Relaxed crystal structures

SrNiSnH2 (P63/mmc), relaxed in r2SCAN:
{"group": "P6_3/mmc", "cell": {"a": 4.434, "c": 9.122}, "sites": [["Sr", "2a", 0, 0, 0], ["Ni", "2c", "1/3", "2/3", 0.25], ["Sn", "2d", "1/3", "2/3", 0.75], ["H", "4f", "1/3", "2/3", 0.0802]]}

Ti2Ni3Sn2 (R3m), relaxed in r2SCAN:
{"group": "R3m", "cell": {"a": 4.239, "c": 20.738}, "sites": [["Ti", "3a", 0, 0, 0], ["Ti", "3a", 0, 0, 0.5052], ["Sn", "3a", 0, 0, 0.2504], ["Sn", "3a", 0, 0, 0.756], ["Ni", "3a", 0, 0, 0.1275], ["Ni", "3a", 0, 0, 0.628], ["Ni", "3a", 0, 0, 0.3781]]}

Mg2NiSn (F-43m), relaxed in r2SCAN:
{"group": "F-43m", "cell": {"a": 6.512}, "sites": [["Mg", "4a", 0, 0, 0], ["Sn", "4b", 0.5, 0.5, 0.5], ["Ni", "4c", 0.25, 0.25, 0.25], ["Mg", "4d", 0.75, 0.75, 0.75]]}

MgNiZnSn (F-43m), relaxed in r2SCAN:
{"group": "F-43m", "cell": {"a": 6.363}, "sites": [["Mg", "4a", 0, 0, 0], ["Sn", "4b", 0.5, 0.5, 0.5], ["Ni", "4c", 0.25, 0.25, 0.25], ["Zn", "4d", 0.75, 0.75, 0.75]]}

Mg2NiSn (P63/mmc), relaxed in r2SCAN:
{"group": "P6_3/mmc", "cell": {"a": 4.455, "c": 8.438}, "sites": [["Sn", "2b", 0, 0, 0.25], ["Ni", "2c", "1/3", "2/3", 0.25], ["Mg", "4f", "1/3", "2/3", 0.5765]]}

ScNbNi2Sn2 (R3m), relaxed in r2SCAN:
{"group": "R3m", "cell": {"a": 4.253, "c": 42.121}, "sites": [["Sc", "3a", 0, 0, 0], ["Sc", "3a", 0, 0, 0.749], ["Nb", "3a", 0, 0, 0.5004], ["Nb", "3a", 0, 0, 0.2502], ["Sn", "3a", 0, 0, 0.1249], ["Sn", "3a", 0, 0, 0.3736], ["Sn", "3a", 0, 0, 0.6238], ["Sn", "3a", 0, 0, 0.8759], ["Ni", "3a", 0, 0, 0.0625], ["Ni", "3a", 0, 0, 0.308], ["Ni", "3a", 0, 0, 0.5618], ["Ni", "3a", 0, 0, 0.8158]]}

ScNbNi2Sn2 (P-4m2), relaxed in r2SCAN:
{"group": "P-4m2", "cell": {"a": 4.27, "c": 12.056}, "sites": [["Ni", "1a", 0, 0, 0], ["Ni", "2f", 0.5, 0.5, 0.2641], ["Ni", "1d", 0, 0, 0.5], ["Sc", "2g", 0, 0.5, 0.1225], ["Nb", "2g", 0, 0.5, 0.6271], ["Sn", "2g", 0, 0.5, 0.8723], ["Sn", "2g", 0, 0.5, 0.3787]]}

ScTaNi2Sn2 (P-4m2), relaxed in r2SCAN:
{"group": "P-4m2", "cell": {"a": 4.267, "c": 12.029}, "sites": [["Ni", "1a", 0, 0, 0], ["Ni", "2f", 0.5, 0.5, 0.2651], ["Ni", "1d", 0, 0, 0.5], ["Sc", "2g", 0, 0.5, 0.1222], ["Ta", "2g", 0, 0.5, 0.627], ["Sn", "2g", 0, 0.5, 0.8718], ["Sn", "2g", 0, 0.5, 0.3786]]}

MgNb2Ni3Sn3 (I-4m2), relaxed in r2SCAN:
{"group": "I-4m2", "cell": {"a": 4.234, "c": 18.057}, "sites": [["Mg", "2a", 0, 0, 0], ["Nb", "4e", 0, 0, 0.3353], ["Sn", "2b", 0, 0, 0.5], ["Sn", "4e", 0, 0, 0.168], ["Ni", "4f", 0, 0.5, 0.0912], ["Ni", "2d", 0, 0.5, 0.75]]}

Nb2Ni3ZnSn3 (I-4m2), relaxed in r2SCAN:
{"group": "I-4m2", "cell": {"a": 4.194, "c": 18.034}, "sites": [["Zn", "2a", 0, 0, 0], ["Nb", "4e", 0, 0, 0.3347], ["Sn", "2b", 0, 0, 0.5], ["Sn", "4e", 0, 0, 0.1659], ["Ni", "4f", 0, 0.5, 0.0881], ["Ni", "2d", 0, 0.5, 0.75]]}

Nb2Ni3CdSn3 (Imm2), relaxed in r2SCAN:
{"group": "Imm2", "cell": {"a": 4.256, "b": 12.83, "c": 5.997}, "sites": [["Cd", "2a", 0, 0, 0], ["Nb", "4d", 0, 0.3336, 0.0141], ["Sn", "2a", 0, 0, 0.4992], ["Sn", "4d", 0, 0.3366, 0.5137], ["Ni", "4d", 0, 0.1744, 0.2725], ["Ni", "2b", 0, 0.5, 0.2325]]}

Nb2Ni3CdSn3 (C222), relaxed in r2SCAN:
{"group": "C222", "cell": {"a": 18.113, "b": 6.019, "c": 6.013}, "sites": [["Nb", "2a", 0, 0, 0], ["Nb", "2c", 0.5, 0, 0.5], ["Nb", "4f", 0.1673, 0, 0.5], ["Cd", "4e", 0.3317, 0, 0], ["Sn", "2b", 0, 0.5, 0], ["Sn", "2d", 0, 0, 0.5], ["Sn", "4e", 0.1665, 0, 0], ["Sn", "4f", 0.3362, 0, 0.5], ["Ni", "8l", 0.0788, 0.2407, 0.2582], ["Ni", "4k", 0.25, 0.25, 0.7224]]}
